Relaxed surfaces of Er2SnS5 (Imm2)

Miller indices refer to the conventional cell with roughly a = 4.0 Å, b = 19.5 Å, c = 5.3 Å. A slab's termination, or an adsorbate's site, needn't be the most stable one. Unless it was free, the lattice is the bulk crystal's, which may come from another functional.

A (010) slab (8 Er, 20 S and 4 Sn atoms), relaxed in r2SCAN:
32
Lattice="3.9525 0 0 0 10.6978 0 0 0 34.7383" pbc="T T F"
S 0 5.212 7.068
Sn 1.976 5.212 8.502
S 1.976 3.021 9.557
S 1.976 7.404 9.554
Er 0 2.587 11.371
Er 0 7.834 11.369
S 0 10.56 11.68
S 0 5.211 11.872
S 1.976 2.534 13.236
S 1.976 7.894 13.234
Er 1.976 10.575 13.579
Er 1.976 5.229 13.686
S 0 10.322 15.42
S 0 4.96 15.5
Sn 0 1.042 17.369
S 1.976 2.46 17.369
Sn 0 6.456 17.369
S 1.976 7.875 17.369
S 0 4.96 19.238
S 0 10.322 19.318
Er 1.976 5.229 21.052
Er 1.976 10.575 21.159
S 1.976 2.534 21.503
S 1.976 7.894 21.505
S 0 5.211 22.866
S 0 10.56 23.059
Er 0 2.587 23.367
Er 0 7.834 23.369
S 1.976 3.021 25.181
S 1.976 7.404 25.184
Sn 1.976 5.212 26.237
S 0 5.212 27.67

A (010) slab (4 Er, 10 S and 2 Sn atoms), relaxed in r2SCAN with the first 6 atoms held:
16
Lattice="3.9525 0 0 0 5.3489 0 0 0 32.8269" pbc="T T F"
S 1.976 2.661 13.231
Er 1.976 0.001 13.628
S 0 5.092 15.458
Sn 0 1.195 17.369
S 1.976 2.614 17.369
S 0 5.092 19.28
Sn 1.976 3.819 7.526
S 0 5.322 7.566
S 1.976 2.475 9.564
Er 0 2.673 11.394
S 0 5.336 11.776
Er 1.976 0.006 21.128
S 1.976 2.667 21.427
S 0 5.34 22.956
Er 0 2.666 23.389
S 1.976 2.662 25.078

A (010) slab (4 Er, 10 S and 2 Sn atoms), relaxed in r2SCAN with the first 6 atoms held:
16
Lattice="3.9525 0 0 0 5.3489 0 0 0 32.8269" pbc="T T F"
S 1.976 2.661 13.231
Er 1.976 0.001 13.628
S 0 5.092 15.458
Sn 0 1.195 17.369
S 1.976 2.614 17.369
S 0 5.092 19.28
Sn 1.976 3.88 7.562
S 0 0.03 7.693
S 1.976 2.472 9.56
Er 0 2.673 11.393
S 0 5.336 11.775
Er 1.976 0.004 21.13
S 1.976 2.665 21.416
S 0 5.337 22.954
Er 0 2.665 23.373
S 1.976 2.643 25.069
